Relaxed structures from a DFT study of interstitial C at the coincidence interface of CoAl(110) with Si-terminated 3C-SiC(111)

They can include metastable forms and reference structures, such as a clean host or a free molecule. Learned potentials proposed many of the starting structures, and made any amorphous part.

A slab (Al56C45Co56Si44, net moment 2.4 μB), relaxed in r2SCAN with the first 38 atoms held:
201
Lattice="0 7.9847 0 -11.2921 0 0 0 0 35.11" pbc="T T F"
Si -11.187 0.045 14.008
Si -6.07 1.523 14.032
Si -9.134 2.209 14.029
Si -0.865 2.932 14.034
Si -3.974 3.649 14.024
Si -7.078 4.422 14.046
Si -10.122 5.13 14.016
Si -8.123 7.303 14.042
Si -2.944 0.818 14.053
Si -1.914 5.816 14.061
Si -5.025 6.6 14.153
C -10.834 1.752 14.62
C -8.781 3.946 14.565
C -4.68 0.401 14.7
C -7.77 1.037 14.666
C -2.584 2.525 14.655
C -5.688 3.203 14.692
C -0.515 4.695 14.684
C -6.773 6.158 14.713
C -9.86 6.859 14.686
C -1.639 7.537 14.672
C -3.655 5.357 14.825
Co -10.761 5.861 16.419
Co -2.365 6.054 16.444
Co -5.13 1.89 16.463
Al -9.284 3.845 16.522
Al -6.524 7.85 16.493
Al -9.372 7.861 16.482
Al -0.927 0.012 16.556
Co -7.895 1.794 16.568
Co -10.766 1.88 16.614
Co -2.351 2.011 16.609
Al -6.412 3.842 16.59
Al -0.85 3.897 16.56
Al -3.637 3.96 16.584
Co -7.697 5.817 16.551
Co -5.023 5.9 16.621
Al -3.747 7.962 16.569
Si -2.928 0.619 6.514
Si -5.999 1.348 6.52
Si -9.077 2.068 6.508
Si -0.87 2.793 6.502
Si -3.948 3.526 6.509
Si -7.023 4.25 6.508
Si -10.111 4.974 6.5
Si -1.896 5.708 6.505
Si -4.977 6.436 6.509
Si -8.056 7.156 6.509
Si -11.141 7.879 6.506
C -4.642 0.169 7.134
C -7.717 0.893 7.125
C -10.799 1.618 7.109
C -2.589 2.346 7.112
C -5.664 3.075 7.122
C -8.746 3.798 7.106
C -0.539 4.52 7.105
C -3.615 5.254 7.112
C -6.695 5.977 7.115
C -9.778 6.698 7.107
C -1.566 7.429 7.123
Si -4.649 0.193 9.03
Si -7.725 0.918 9.022
Si -10.808 1.645 9.006
Si -2.596 2.373 9.009
Si -5.671 3.102 9.019
Si -8.752 3.822 9.004
Si -0.544 4.545 9.002
Si -3.621 5.279 9.014
Si -6.699 6.001 9.015
Si -9.785 6.723 9.007
Si -1.575 7.454 9.019
C -9.448 0.458 9.627
C -1.235 1.193 9.629
C -4.311 1.918 9.64
C -7.388 2.644 9.632
C -10.47 3.367 9.62
C -2.262 4.094 9.628
C -5.335 4.826 9.645
C -8.417 5.543 9.629
C -0.215 6.265 9.628
C -3.29 6.996 9.658
C -6.364 7.716 9.656
Si -9.457 0.485 11.515
Si -1.238 1.219 11.519
Si -4.317 1.936 11.53
Si -7.396 2.664 11.522
Si -10.47 3.388 11.512
Si -2.258 4.11 11.518
Si -5.337 4.851 11.542
Si -8.424 5.565 11.52
Si -0.22 6.284 11.518
Si -3.295 7.017 11.558
Si -6.37 7.739 11.554
C -11.182 0.022 12.125
C -6.035 1.481 12.146
C -9.109 2.201 12.125
C -0.894 2.944 12.133
C -3.977 3.663 12.147
C -10.143 5.116 12.128
C -2.951 0.763 12.157
C -7.048 4.39 12.152
C -1.941 5.821 12.166
C -5.005 6.56 12.222
C -8.101 7.285 12.154
Al -9.325 1.876 18.529
Al -6.498 1.878 18.535
Co -10.736 3.903 18.526
Co -7.901 3.866 18.519
Al -9.324 5.872 18.473
Al -0.865 5.915 18.486
Co -7.921 7.843 18.524
Co -10.739 7.869 18.529
Co -5.121 7.89 18.543
Co -2.286 7.928 18.541
Al -3.709 1.913 18.556
Al -0.865 1.917 18.555
Co -5.06 3.894 18.566
Co -2.267 3.93 18.558
Al -6.485 5.871 18.59
Al -3.665 5.921 18.577
Co -10.732 1.9 20.541
Co -7.925 1.894 20.539
Co -5.101 1.898 20.546
Al -9.326 3.892 20.53
Al -6.506 3.889 20.547
Al -0.849 3.904 20.538
Co -10.734 5.89 20.517
Co -7.922 5.875 20.542
Co -2.261 5.905 20.54
Al -9.327 7.877 20.528
Al -6.517 7.88 20.544
Al -3.686 7.894 20.547
Al -0.852 7.89 20.534
Co -2.262 1.904 20.552
Al -3.673 3.902 20.556
Co -5.09 5.893 20.567
Al -3.679 1.899 22.538
Al -0.847 1.899 22.546
Co -10.731 3.897 22.54
Co -7.921 3.893 22.546
Co -5.096 3.891 22.541
Co -2.262 3.897 22.537
Al -9.329 5.889 22.55
Al -6.511 5.889 22.55
Al -3.677 5.894 22.547
Al -0.848 5.893 22.543
Co -10.732 7.886 22.537
Co -7.923 7.886 22.541
Co -5.098 7.891 22.539
Co -2.263 7.886 22.536
Al -9.328 1.898 22.551
Al -6.515 1.898 22.551
Co -5.085 1.898 24.523
Co -2.275 1.899 24.518
Al -6.508 3.895 24.548
Al -3.679 3.898 24.534
Al -0.852 3.896 24.547
Co -5.097 5.891 24.533
Co -2.26 5.89 24.53
Al -6.507 7.887 24.548
Al -3.679 7.884 24.533
Al -0.852 7.886 24.546
Co -10.733 1.898 24.554
Co -7.921 1.897 24.554
Al -9.327 3.892 24.57
Co -10.735 5.891 24.553
Co -7.921 5.893 24.551
Al -9.329 7.89 24.569
Al -6.459 1.899 26.525
Al -0.902 1.898 26.526
Co -5.083 3.905 26.507
Co -2.278 3.901 26.508
Co -5.083 7.877 26.507
Co -2.278 7.88 26.506
Al -9.325 1.899 26.637
Al -3.68 1.898 26.554
Co -10.748 3.881 26.558
Co -7.903 3.883 26.557
Al -9.327 5.891 26.582
Al -6.497 5.891 26.584
Al -3.677 5.891 26.553
Al -0.865 5.891 26.584
Co -10.748 7.901 26.558
Co -7.904 7.9 26.558
Co -5.077 1.898 28.51
Co -2.284 1.898 28.513
Co -5.047 5.892 28.542
Co -2.313 5.89 28.54
Co -11 1.897 28.584
Co -7.655 1.9 28.58
Al -9.326 3.916 28.637
Al -6.453 3.949 28.629
Al -3.68 3.875 28.6
Al -0.909 3.949 28.631
Co -10.734 5.891 28.56
Co -7.92 5.89 28.559
Al -6.455 7.833 28.629
Al -0.909 7.832 28.631
Al -9.325 7.866 28.637
Al -3.679 7.907 28.599
C -9.327 1.898 29.028

A slab (Al56C45Co56Si44, net moment 2.5 μB), relaxed in r2SCAN with the first 38 atoms held:
201
Lattice="0 7.9847 0 -11.2921 0 0 0 0 35.11" pbc="T T F"
Si -11.187 0.045 14.008
Si -6.07 1.523 14.032
Si -9.134 2.209 14.029
Si -0.865 2.932 14.034
Si -3.974 3.649 14.024
Si -7.078 4.422 14.046
Si -10.122 5.13 14.016
Si -8.123 7.303 14.042
Si -2.944 0.818 14.053
Si -1.914 5.816 14.061
Si -5.025 6.6 14.153
C -10.834 1.752 14.62
C -8.781 3.946 14.565
C -4.68 0.401 14.7
C -7.77 1.037 14.666
C -2.584 2.525 14.655
C -5.688 3.203 14.692
C -0.515 4.695 14.684
C -6.773 6.158 14.713
C -9.86 6.859 14.686
C -1.639 7.537 14.672
C -3.655 5.357 14.825
Co -10.761 5.861 16.419
Co -2.365 6.054 16.444
Co -5.13 1.89 16.463
Al -9.284 3.845 16.522
Al -6.524 7.85 16.493
Al -9.372 7.861 16.482
Al -0.927 0.012 16.556
Co -7.895 1.794 16.568
Co -10.766 1.88 16.614
Co -2.351 2.011 16.609
Al -6.412 3.842 16.59
Al -0.85 3.897 16.56
Al -3.637 3.96 16.584
Co -7.697 5.817 16.551
Co -5.023 5.9 16.621
Al -3.747 7.962 16.569
Si -2.928 0.619 6.514
Si -5.999 1.348 6.52
Si -9.077 2.068 6.508
Si -0.87 2.793 6.502
Si -3.948 3.526 6.508
Si -7.023 4.25 6.508
Si -10.111 4.974 6.499
Si -1.896 5.708 6.504
Si -4.977 6.436 6.509
Si -8.056 7.156 6.509
Si -11.141 7.879 6.505
C -4.642 0.17 7.134
C -7.717 0.893 7.125
C -10.799 1.618 7.109
C -2.589 2.346 7.112
C -5.664 3.075 7.122
C -8.746 3.798 7.106
C -0.539 4.52 7.105
C -3.615 5.254 7.112
C -6.695 5.977 7.115
C -9.778 6.698 7.107
C -1.566 7.429 7.122
Si -4.649 0.193 9.03
Si -7.725 0.918 9.022
Si -10.808 1.645 9.006
Si -2.596 2.373 9.009
Si -5.671 3.102 9.019
Si -8.752 3.823 9.004
Si -0.544 4.545 9.002
Si -3.621 5.279 9.014
Si -6.699 6.001 9.015
Si -9.785 6.723 9.007
Si -1.575 7.454 9.019
C -9.448 0.458 9.627
C -1.235 1.193 9.629
C -4.311 1.918 9.64
C -7.388 2.644 9.632
C -10.47 3.367 9.62
C -2.261 4.094 9.628
C -5.335 4.826 9.645
C -8.417 5.543 9.629
C -0.215 6.265 9.628
C -3.29 6.996 9.658
C -6.364 7.716 9.656
Si -9.457 0.485 11.515
Si -1.238 1.219 11.519
Si -4.317 1.936 11.529
Si -7.396 2.664 11.522
Si -10.47 3.388 11.512
Si -2.258 4.11 11.518
Si -5.337 4.851 11.542
Si -8.424 5.565 11.52
Si -0.22 6.284 11.518
Si -3.295 7.017 11.558
Si -6.37 7.739 11.554
C -11.182 0.021 12.125
C -6.035 1.481 12.146
C -9.109 2.201 12.125
C -0.894 2.944 12.133
C -3.977 3.663 12.147
C -10.143 5.116 12.128
C -2.951 0.763 12.156
C -7.048 4.39 12.152
C -1.941 5.821 12.166
C -5.005 6.56 12.222
C -8.101 7.285 12.154
Al -9.325 1.876 18.529
Al -6.497 1.878 18.534
Co -10.737 3.902 18.525
Co -7.9 3.865 18.519
Al -9.325 5.871 18.474
Al -0.866 5.914 18.487
Co -7.92 7.844 18.525
Co -10.741 7.869 18.529
Co -5.119 7.889 18.543
Co -2.287 7.928 18.54
Al -3.709 1.912 18.555
Al -0.867 1.917 18.555
Co -5.059 3.893 18.567
Co -2.268 3.93 18.557
Al -6.484 5.87 18.59
Al -3.664 5.921 18.579
Co -10.734 1.899 20.538
Co -7.923 1.893 20.537
Co -5.098 1.897 20.547
Al -9.328 3.892 20.529
Al -6.502 3.889 20.547
Al -0.852 3.905 20.54
Co -10.736 5.889 20.517
Co -7.92 5.875 20.541
Co -2.262 5.905 20.543
Al -9.328 7.875 20.526
Al -6.513 7.879 20.544
Al -0.855 7.889 20.535
Co -2.265 1.903 20.553
Al -3.672 3.902 20.56
Co -5.089 5.892 20.57
Al -3.685 7.893 20.551
Al -9.327 1.897 22.538
Al -6.508 1.896 22.543
Al -3.68 1.897 22.548
Al -0.854 1.898 22.541
Co -10.736 3.898 22.538
Co -7.917 3.894 22.542
Co -5.093 3.891 22.548
Co -2.265 3.897 22.547
Al -9.33 5.888 22.545
Al -0.854 5.892 22.549
Co -10.737 7.882 22.536
Co -7.919 7.882 22.536
Co -5.094 7.888 22.546
Co -2.266 7.884 22.546
Al -6.506 5.888 22.553
Al -3.676 5.892 22.558
Co -10.733 1.897 24.528
Co -7.91 1.896 24.526
Co -5.1 1.897 24.533
Co -2.272 1.897 24.529
Co -7.919 5.891 24.546
Al -9.328 3.896 24.551
Al -6.506 3.895 24.551
Al -3.679 3.895 24.555
Al -0.855 3.896 24.552
Co -10.739 5.89 24.56
Co -5.092 5.889 24.55
Co -2.263 5.888 24.559
Al -9.329 7.883 24.551
Al -6.505 7.884 24.551
Al -3.679 7.883 24.554
Al -0.856 7.882 24.551
Al -9.288 1.897 26.526
Al -3.718 1.896 26.527
Al -0.857 1.897 26.494
Co -7.914 3.895 26.528
Co -5.093 3.897 26.53
Co -7.914 7.884 26.53
Co -5.093 7.881 26.53
Al -6.504 1.897 26.577
Co -10.743 3.874 26.561
Co -2.264 3.873 26.564
Al -9.321 5.889 26.588
Al -6.506 5.889 26.589
Al -3.684 5.889 26.589
Al -0.857 5.889 26.588
Co -10.743 7.905 26.561
Co -2.264 7.904 26.563
Co -10.766 1.897 28.515
Co -2.24 1.896 28.515
Co -7.936 1.898 28.55
Co -5.071 1.897 28.55
Al -9.329 3.904 28.619
Al -6.504 3.891 28.615
Al -3.677 3.904 28.62
Co -10.731 5.889 28.572
Co -7.913 5.889 28.569
Co -5.095 5.889 28.571
Co -2.275 5.889 28.573
Al -9.328 7.874 28.621
Al -6.505 7.887 28.616
Al -3.678 7.874 28.619
Al -0.858 3.948 28.677
Al -0.857 7.83 28.677
C -0.856 1.897 29.543

A slab (Al56C45Co56Si44, net moment 1.3 μB), relaxed in r2SCAN with the first 38 atoms held:
201
Lattice="0 7.9847 0 -11.2921 0 0 0 0 35.11" pbc="T T F"
Si -11.187 0.045 14.008
Si -6.07 1.523 14.032
Si -9.134 2.209 14.029
Si -0.865 2.932 14.034
Si -3.974 3.649 14.024
Si -7.078 4.422 14.046
Si -10.122 5.13 14.016
Si -8.123 7.303 14.042
Si -2.944 0.818 14.053
Si -1.914 5.816 14.061
Si -5.025 6.6 14.153
C -10.834 1.752 14.62
C -8.781 3.946 14.565
C -4.68 0.401 14.7
C -7.77 1.037 14.666
C -2.584 2.525 14.655
C -5.688 3.203 14.692
C -0.515 4.695 14.684
C -6.773 6.158 14.713
C -9.86 6.859 14.686
C -1.639 7.537 14.672
C -3.655 5.357 14.825
Co -10.761 5.861 16.419
Co -2.365 6.054 16.444
Co -5.13 1.89 16.463
Al -9.284 3.845 16.522
Al -6.524 7.85 16.493
Al -9.372 7.861 16.482
Al -0.927 0.012 16.556
Co -7.895 1.794 16.568
Co -10.766 1.88 16.614
Co -2.351 2.011 16.609
Al -6.412 3.842 16.59
Al -0.85 3.897 16.56
Al -3.637 3.96 16.584
Co -7.697 5.817 16.551
Co -5.023 5.9 16.621
Al -3.747 7.962 16.569
C -10.801 1.613 5.706
Si -10.114 5.003 6.434
Si -1.89 5.688 6.45
Si -2.949 0.598 6.454
Si -6.013 1.355 6.467
Si -3.933 3.526 6.458
Si -7.024 4.24 6.46
Si -4.981 6.427 6.471
Si -8.051 7.153 6.452
Si -9.16 2.064 6.597
Si -0.802 2.736 6.599
Si -11.133 7.942 6.591
C -4.661 0.167 7.099
C -7.76 0.904 7.064
C -2.553 2.317 7.05
C -5.656 3.072 7.086
C -8.776 3.8 7.051
C -0.515 4.492 7.056
C -3.604 5.251 7.08
C -6.706 5.967 7.082
C -9.785 6.731 7.058
C -1.557 7.429 7.063
C -10.799 1.604 7.391
Si -4.653 0.193 9.002
Si -7.735 0.919 9.01
Si -2.589 2.363 8.999
Si -5.67 3.103 8.993
Si -8.76 3.823 8.994
Si -0.538 4.537 8.997
Si -3.62 5.275 8.993
Si -6.699 6 8.99
Si -9.783 6.73 9.001
Si -1.577 7.453 9.007
Si -10.808 1.641 9.186
C -4.309 1.918 9.606
C -7.392 2.647 9.6
C -2.258 4.089 9.6
C -5.336 4.825 9.616
C -8.422 5.545 9.595
C -0.215 6.265 9.595
C -3.291 6.995 9.622
C -6.37 7.719 9.62
C -9.435 0.445 9.661
C -1.253 1.181 9.658
C -10.465 3.384 9.652
Si -9.444 0.474 11.545
Si -1.255 1.213 11.546
Si -4.318 1.936 11.52
Si -7.397 2.665 11.513
Si -10.467 3.401 11.54
Si -2.26 4.109 11.512
Si -5.338 4.85 11.53
Si -8.423 5.565 11.513
Si -0.222 6.286 11.514
Si -3.296 7.016 11.546
Si -6.369 7.74 11.542
C -11.182 0.021 12.116
C -2.964 0.758 12.15
C -6.036 1.483 12.124
C -9.107 2.203 12.117
C -0.897 2.945 12.125
C -3.978 3.663 12.129
C -7.05 4.39 12.131
C -10.142 5.127 12.121
C -1.941 5.822 12.145
C -8.091 7.279 12.147
C -5.006 6.56 12.196
Al -9.326 1.875 18.53
Al -6.496 1.876 18.536
Co -10.737 3.902 18.524
Co -7.9 3.864 18.516
Al -9.325 5.871 18.472
Al -0.867 5.913 18.485
Co -7.919 7.843 18.521
Co -10.741 7.868 18.527
Co -5.119 7.887 18.542
Co -2.288 7.928 18.539
Al -3.71 1.912 18.556
Al -0.867 1.917 18.556
Co -5.061 3.892 18.565
Co -2.268 3.929 18.556
Al -6.484 5.869 18.591
Al -3.667 5.919 18.578
Co -10.735 1.898 20.54
Co -7.923 1.892 20.537
Co -5.098 1.896 20.548
Al -9.327 3.89 20.526
Al -6.503 3.887 20.546
Al -0.853 3.903 20.537
Co -10.737 5.888 20.514
Co -7.92 5.874 20.538
Co -2.263 5.903 20.54
Al -9.327 7.876 20.524
Al -6.513 7.879 20.542
Al -3.687 7.892 20.549
Al -0.856 7.889 20.532
Co -2.266 1.902 20.555
Al -3.675 3.9 20.558
Co -5.089 5.891 20.569
Al -9.329 1.896 22.544
Al -0.854 1.897 22.547
Co -10.736 3.896 22.531
Co -7.918 3.891 22.537
Co -5.094 3.889 22.545
Co -2.265 3.895 22.54
Al -9.33 5.887 22.54
Al -0.854 5.891 22.542
Co -10.737 7.883 22.528
Co -7.92 7.883 22.532
Co -5.095 7.889 22.543
Co -2.266 7.884 22.54
Al -6.508 1.896 22.551
Al -3.68 1.896 22.554
Al -6.506 5.887 22.55
Al -3.678 5.891 22.553
Co -10.738 1.896 24.539
Co -7.917 1.895 24.539
Co -5.093 1.896 24.546
Co -2.268 1.896 24.54
Al -9.328 3.893 24.542
Al -6.506 3.892 24.545
Al -3.68 3.892 24.546
Al -0.855 3.893 24.543
Co -10.738 5.889 24.54
Co -7.919 5.891 24.538
Co -5.093 5.889 24.543
Co -2.266 5.887 24.54
Al -9.329 7.884 24.541
Al -6.505 7.885 24.545
Al -3.68 7.885 24.545
Al -0.856 7.884 24.542
Co -10.738 3.891 26.515
Co -7.916 3.892 26.515
Co -5.093 3.894 26.517
Co -2.268 3.891 26.517
Co -10.738 7.886 26.515
Co -7.917 7.885 26.516
Co -5.093 7.883 26.517
Co -2.268 7.885 26.516
Al -9.327 1.896 26.583
Al -6.504 1.896 26.584
Al -3.681 1.896 26.584
Al -0.858 1.896 26.583
Al -9.328 5.889 26.582
Al -6.506 5.889 26.584
Al -3.679 5.889 26.584
Al -0.857 5.889 26.583
Co -10.738 1.896 28.57
Co -7.916 1.897 28.57
Co -5.093 1.896 28.569
Co -2.269 1.896 28.57
Al -9.327 3.892 28.595
Al -6.504 3.893 28.595
Al -3.68 3.893 28.595
Al -0.858 3.892 28.595
Co -10.738 5.889 28.569
Co -7.917 5.888 28.569
Co -5.092 5.889 28.571
Co -2.268 5.889 28.569
Al -9.326 7.885 28.596
Al -6.505 7.884 28.595
Al -3.68 7.884 28.595
Al -0.858 7.884 28.595

A slab (Al56C45Co56Si44, net moment 0.7 μB), relaxed in r2SCAN with the first 38 atoms held:
201
Lattice="0 7.9847 0 -11.2921 0 0 0 0 35.11" pbc="T T F"
Si -11.187 0.045 14.008
Si -6.07 1.523 14.032
Si -9.134 2.209 14.029
Si -0.865 2.932 14.034
Si -3.974 3.649 14.024
Si -7.078 4.422 14.046
Si -10.122 5.13 14.016
Si -8.123 7.303 14.042
Si -2.944 0.818 14.053
Si -1.914 5.816 14.061
Si -5.025 6.6 14.153
C -10.834 1.752 14.62
C -8.781 3.946 14.565
C -4.68 0.401 14.7
C -7.77 1.037 14.666
C -2.584 2.525 14.655
C -5.688 3.203 14.692
C -0.515 4.695 14.684
C -6.773 6.158 14.713
C -9.86 6.859 14.686
C -1.639 7.537 14.672
C -3.655 5.357 14.825
Co -10.761 5.861 16.419
Co -2.365 6.054 16.444
Co -5.13 1.89 16.463
Al -9.284 3.845 16.522
Al -6.524 7.85 16.493
Al -9.372 7.861 16.482
Al -0.927 0.012 16.556
Co -7.895 1.794 16.568
Co -10.766 1.88 16.614
Co -2.351 2.011 16.609
Al -6.412 3.842 16.59
Al -0.85 3.897 16.56
Al -3.637 3.96 16.584
Co -7.697 5.817 16.551
Co -5.023 5.9 16.621
Al -3.747 7.962 16.569
C -9.455 0.373 5.328
Si -8.283 7.335 6.441
Si -2.91 0.623 6.465
Si -6.022 1.321 6.535
Si -9.129 1.846 6.464
Si -0.866 2.775 6.549
Si -3.931 3.544 6.474
Si -1.881 5.716 6.451
Si -4.976 6.459 6.454
Si -10.929 7.932 6.469
Si -10.131 4.978 6.552
Si -7.057 4.258 6.75
C -8.768 3.711 6.943
C -6.76 6.024 6.945
C -1.485 7.451 6.99
C -4.63 0.172 7.117
C -2.606 2.345 7.103
C -5.677 3.092 7.06
C -0.555 4.516 7.097
C -3.615 5.273 7.077
C -7.676 0.904 7.244
C -10.835 1.647 7.225
C -9.796 6.62 7.25
Si -4.641 0.189 9.008
Si -2.599 2.37 9
Si -5.675 3.103 9.017
Si -8.759 3.797 8.996
Si -0.549 4.55 9
Si -3.615 5.287 8.982
Si -6.716 6.019 8.979
Si -1.545 7.463 8.955
Si -7.717 0.909 9.071
Si -10.818 1.644 9.053
Si -9.79 6.706 9.071
C -1.248 1.189 9.634
C -4.321 1.919 9.621
C -7.388 2.648 9.639
C -10.469 3.375 9.625
C -2.268 4.094 9.614
C -5.342 4.838 9.601
C -8.407 5.521 9.62
C -0.228 6.265 9.638
C -3.27 7.001 9.615
C -9.447 0.451 9.666
C -6.352 7.705 9.655
Si -9.458 0.483 11.536
Si -1.247 1.215 11.52
Si -4.322 1.936 11.523
Si -7.397 2.668 11.532
Si -10.467 3.395 11.519
Si -2.262 4.111 11.51
Si -5.338 4.856 11.527
Si -8.415 5.555 11.524
Si -0.232 6.286 11.523
Si -3.285 7.019 11.538
Si -6.363 7.727 11.556
C -11.187 0.022 12.129
C -2.958 0.763 12.149
C -6.037 1.477 12.138
C -9.109 2.205 12.128
C -0.896 2.945 12.124
C -3.982 3.664 12.133
C -10.142 5.121 12.125
C -7.042 4.389 12.152
C -1.946 5.82 12.163
C -4.996 6.559 12.209
C -8.096 7.278 12.152
Al -9.325 1.876 18.53
Al -6.497 1.877 18.536
Co -10.737 3.902 18.526
Co -7.9 3.865 18.518
Al -9.325 5.871 18.473
Al -0.866 5.914 18.486
Co -7.92 7.843 18.523
Co -10.741 7.869 18.529
Co -5.12 7.889 18.543
Co -2.288 7.928 18.541
Al -3.709 1.912 18.557
Al -0.867 1.917 18.556
Co -5.06 3.893 18.566
Co -2.268 3.929 18.558
Al -6.484 5.87 18.591
Al -3.666 5.92 18.579
Co -10.735 1.899 20.541
Co -7.923 1.893 20.539
Co -5.098 1.897 20.549
Al -9.327 3.891 20.528
Al -6.503 3.888 20.547
Al -0.852 3.903 20.538
Co -10.736 5.889 20.516
Co -7.92 5.875 20.54
Co -2.263 5.904 20.542
Al -9.327 7.876 20.525
Al -6.513 7.88 20.544
Al -0.855 7.89 20.534
Co -2.265 1.903 20.556
Al -3.674 3.901 20.56
Co -5.089 5.892 20.569
Al -3.687 7.893 20.55
Al -9.329 1.897 22.545
Al -0.853 1.897 22.549
Co -10.736 3.896 22.533
Co -7.918 3.892 22.54
Co -5.094 3.89 22.546
Co -2.265 3.896 22.542
Al -9.329 5.887 22.542
Al -0.853 5.892 22.544
Co -10.737 7.884 22.53
Co -7.92 7.884 22.534
Co -5.095 7.889 22.544
Co -2.266 7.885 22.542
Al -6.508 1.896 22.552
Al -3.68 1.897 22.556
Al -6.506 5.887 22.551
Al -3.678 5.892 22.555
Co -10.738 1.897 24.542
Co -7.917 1.896 24.541
Co -5.093 1.897 24.548
Co -2.268 1.897 24.542
Al -9.328 3.894 24.544
Al -6.506 3.893 24.547
Al -3.68 3.893 24.548
Al -0.855 3.894 24.545
Co -10.738 5.89 24.542
Co -7.918 5.891 24.54
Co -5.093 5.889 24.544
Co -2.266 5.888 24.542
Al -9.329 7.885 24.544
Al -6.505 7.886 24.547
Al -3.68 7.886 24.547
Al -0.856 7.885 24.544
Co -10.738 3.892 26.518
Co -7.916 3.893 26.517
Co -5.093 3.895 26.519
Co -2.268 3.892 26.519
Co -10.738 7.887 26.518
Co -7.917 7.886 26.518
Co -5.093 7.883 26.519
Co -2.268 7.886 26.518
Al -9.327 1.897 26.585
Al -6.504 1.897 26.586
Al -3.681 1.896 26.586
Al -0.858 1.897 26.585
Al -9.328 5.889 26.585
Al -6.506 5.889 26.586
Al -3.679 5.889 26.586
Al -0.857 5.889 26.585
Co -10.738 1.897 28.572
Co -7.916 1.898 28.572
Co -5.093 1.897 28.572
Co -2.269 1.896 28.572
Al -9.327 3.893 28.597
Al -6.504 3.893 28.597
Al -3.68 3.893 28.598
Al -0.858 3.893 28.598
Co -10.738 5.889 28.572
Co -7.916 5.888 28.572
Co -5.093 5.889 28.573
Co -2.268 5.889 28.572
Al -9.326 7.885 28.598
Al -6.505 7.885 28.598
Al -3.68 7.885 28.597
Al -0.858 7.885 28.597
